Relaxed crystal structures

Pb2V3O9 (P-3m1), relaxed in r2SCAN:
{"group": "P-3m1", "cell": {"a": 5.352, "c": 6.588}, "sites": [["Pb", "2d", "1/3", "2/3", 0.8297], ["V", "1a", 0, 0, 0], ["V", "2d", "1/3", "2/3", 0.3428], ["O", "6i", 0.1682, 0.8318, 0.1633], ["O", "3f", 0.5, 0, 0.5]]}

Ag2Mo3O9 (P-3m1), relaxed in r2SCAN:
{"group": "P-3m1", "cell": {"a": 5.449, "c": 6.678}, "sites": [["Ag", "2d", "1/3", "2/3", 0.8327], ["Mo", "1a", 0, 0, 0], ["Mo", "2d", "1/3", "2/3", 0.3376], ["O", "6i", 0.1675, 0.8325, 0.1652], ["O", "3f", 0.5, 0, 0.5]]}

K2U3O9 (P-3m1), relaxed in r2SCAN:
{"group": "P-3m1", "cell": {"a": 6.015, "c": 7.346}, "sites": [["K", "2d", "1/3", "2/3", 0.8312], ["U", "1a", 0, 0, 0], ["U", "2d", "1/3", "2/3", 0.3357], ["O", "6i", 0.1719, 0.8281, 0.1617], ["O", "3f", 0.5, 0, 0.5]]}

Pb2Pd3O9 (I23), relaxed in r2SCAN:
{"group": "I23", "cell": {"a": 9.134}, "sites": [["Pb", "8c", 0.2007, 0.2007, 0.2007], ["Pd", "12e", 0.343, 0.5, 0], ["O", "12d", 0.3498, 0, 0], ["O", "24f", 0.0244, 0.3283, 0.7132]]}

Ag2Pd3O9 (Immm), relaxed in r2SCAN:
{"group": "Immm", "cell": {"a": 7.507, "b": 7.551, "c": 22.688}, "sites": [["Ag", "2b", 0, 0.5, 0.5], ["Ag", "2d", 0.5, 0, 0.5], ["Ag", "4j", 0.5, 0, 0.3355], ["Ag", "4j", 0.5, 0, 0.1673], ["Ag", "4i", 0, 0, 0.1637], ["Pd", "8k", 0.25, 0.25, 0.25], ["Pd", "16o", 0.2603, 0.2539, 0.0821], ["O", "8l", 0, 0.193, 0.1039], ["O", "8l", 0, 0.1957, 0.2241], ["O", "8l", 0, 0.1714, 0.4405], ["O", "8m", 0.3238, 0, 0.0643], ["O", "8m", 0.3071, 0, 0.274], ["O", "8m", 0.3172, 0, 0.4006], ["O", "8n", 0.1733, 0.2937, 0], ["O", "16o", 0.1891, 0.3165, 0.3332]]}

Ag2Pd3O9 (Cmmm), relaxed in r2SCAN:
{"group": "Cmmm", "cell": {"a": 7.192, "b": 10.338, "c": 9.174}, "sites": [["Ag", "2a", 0, 0, 0], ["Ag", "4k", 0, 0, 0.333], ["Ag", "2b", 0.5, 0, 0], ["Pd", "4f", 0.25, 0.25, 0.5], ["Pd", "8m", 0.25, 0.25, 0.1668], ["O", "8p", 0.2052, 0.1297, 0], ["O", "16r", 0.206, 0.1303, 0.3325], ["O", "8n", 0, 0.3357, 0.1631], ["O", "4j", 0, 0.322, 0.5]]}

AgPdO3 (Cmmm), relaxed in r2SCAN:
{"group": "Cmmm", "cell": {"a": 7.269, "b": 10.445, "c": 3.1}, "sites": [["Ag", "2a", 0, 0, 0], ["Ag", "2b", 0.5, 0, 0], ["Pd", "4f", 0.25, 0.25, 0.5], ["O", "8p", 0.2052, 0.1318, 0], ["O", "4j", 0, 0.335, 0.5]]}

Bi2Co3O9 (I23), relaxed in r2SCAN:
{"group": "I23", "cell": {"a": 8.652}, "sites": [["Bi", "8c", 0.1944, 0.1944, 0.1944], ["Co", "12e", 0.3464, 0.5, 0], ["O", "12d", 0.36, 0, 0], ["O", "24f", 0.0363, 0.3287, 0.7127]]}

Co2Pd3O9 (P-1), relaxed in r2SCAN:
{"group": "P-1", "cell": {"a": 5.359, "b": 7.014, "c": 8.388, "alpha": 109.64, "beta": 72.81, "gamma": 107.29}, "sites": [["Pd", "1a", 0, 0, 0], ["Pd", "1c", 0, 0.5, 0], ["Pd", "2i", 0.3392, 0.3421, 0.2218], ["Pd", "2i", 0.3475, 0.85, 0.2197], ["Co", "2i", 0.7126, 0.6715, 0.4321], ["Co", "2i", 0.7048, 0.1729, 0.4302], ["O", "2i", 0.6829, 0.9593, 0.5352], ["O", "2i", 0.0373, 0.293, 0.7652], ["O", "2i", 0.3805, 0.6316, 0.9955], ["O", "2i", 0.7306, 0.9819, 0.2184], ["O", "2i", 0.061, 0.3097, 0.4321], ["O", "2i", 0.5913, 0.3713, 0.3729], ["O", "2i", 0.2947, 0.0432, 0.1133], ["O", "2i", 0.9548, 0.6965, 0.8929], ["O", "2i", 0.5884, 0.3413, 0.6657]]}

Co3Pd2O9 (P-1), relaxed in r2SCAN:
{"group": "P-1", "cell": {"a": 5.252, "b": 6.899, "c": 8.269, "alpha": 109.93, "beta": 72.96, "gamma": 106.88}, "sites": [["Co", "1a", 0, 0, 0], ["Co", "1c", 0, 0.5, 0], ["Pd", "2i", 0.3363, 0.3393, 0.2157], ["Pd", "2i", 0.3454, 0.8471, 0.2132], ["Co", "2i", 0.7122, 0.6693, 0.4306], ["Co", "2i", 0.7057, 0.1673, 0.4277], ["O", "2i", 0.6883, 0.9585, 0.5348], ["O", "2i", 0.0361, 0.3146, 0.7732], ["O", "2i", 0.3672, 0.6224, 0.9921], ["O", "2i", 0.7401, 0.9865, 0.2053], ["O", "2i", 0.0582, 0.3115, 0.4297], ["O", "2i", 0.591, 0.3684, 0.3709], ["O", "2i", 0.2822, 0.0376, 0.105], ["O", "2i", 0.9474, 0.7044, 0.9156], ["O", "2i", 0.5875, 0.3407, 0.6669]]}

Co2Pd3O9 (P-1), relaxed in r2SCAN:
{"group": "P-1", "cell": {"a": 5.398, "b": 7.002, "c": 16.745, "alpha": 109.26, "beta": 73.27, "gamma": 107.15}, "sites": [["Pd", "2i", 0.6766, 0.6757, 0.0549], ["Pd", "2i", 0.6732, 0.176, 0.0559], ["Pd", "2i", 0.0231, 0.0262, 0.1659], ["Pd", "2i", 0.0261, 0.5264, 0.1649], ["Pd", "2i", 0.3623, 0.3697, 0.2789], ["Pd", "2i", 0.3792, 0.8754, 0.2738], ["Co", "2i", 0.7705, 0.7035, 0.3813], ["Co", "2i", 0.7221, 0.1948, 0.3832], ["Co", "2i", 0.2981, 0.342, 0.4505], ["Co", "2i", 0.3269, 0.8443, 0.4494], ["O", "2i", 0.7021, 0.9848, 0.4374], ["O", "2i", 0.3432, 0.0603, 0.3972], ["O", "2i", 0.0518, 0.308, 0.0531], ["O", "2i", 1.0056, 0.7225, 0.2818], ["O", "2i", 0.4072, 0.6569, 0.1627], ["O", "2i", 0.646, 0.3936, 0.1704], ["O", "2i", 0.7582, 0.0076, 0.2753], ["O", "2i", 0.2949, 0.0424, 0.0567], ["O", "2i", 0.0775, 0.3381, 0.3838], ["O", "2i", 0.966, 0.7269, 0.4587], ["O", "2i", 0.6018, 0.3983, 0.359], ["O", "2i", 0.388, 0.6468, 0.4983], ["O", "2i", 0.3181, 0.0707, 0.2229], ["O", "2i", 0.7297, 0.9789, 0.1076], ["O", "2i", 0.9692, 0.7236, 0.1139], ["O", "2i", 0.0734, 0.3301, 0.2192], ["O", "2i", 0.6175, 0.372, 0.0036], ["O", "2i", 0.4388, 0.6851, 0.3331]]}

NiO2 (P-3m1), relaxed in r2SCAN:
{"group": "P-3m1", "cell": {"a": 2.776, "c": 4.605}, "sites": [["Ni", "1a", 0, 0, 0], ["O", "2d", "1/3", "2/3", 0.204]]}

Ni2Co3O9 (P-1), relaxed in r2SCAN:
{"group": "P-1", "cell": {"a": 5.118, "b": 6.736, "c": 8.018, "alpha": 110.07, "beta": 73.79, "gamma": 107.35}, "sites": [["Co", "1a", 0, 0, 0], ["Co", "1c", 0, 0.5, 0], ["Co", "2i", 0.3381, 0.3355, 0.2122], ["Co", "2i", 0.3501, 0.841, 0.2081], ["Ni", "2i", 0.7183, 0.6721, 0.4292], ["Ni", "2i", 0.7044, 0.1698, 0.4256], ["O", "2i", 0.6956, 0.9749, 0.5478], ["O", "2i", 0.014, 0.3026, 0.7755], ["O", "2i", 0.3743, 0.6422, 0.9822], ["O", "2i", 0.722, 0.9733, 0.199], ["O", "2i", 0.0682, 0.3179, 0.4163], ["O", "2i", 0.5849, 0.3647, 0.3604], ["O", "2i", 0.2719, 0.0388, 0.1246], ["O", "2i", 0.9301, 0.6994, 0.9123], ["O", "2i", 0.5908, 0.3501, 0.6834]]}
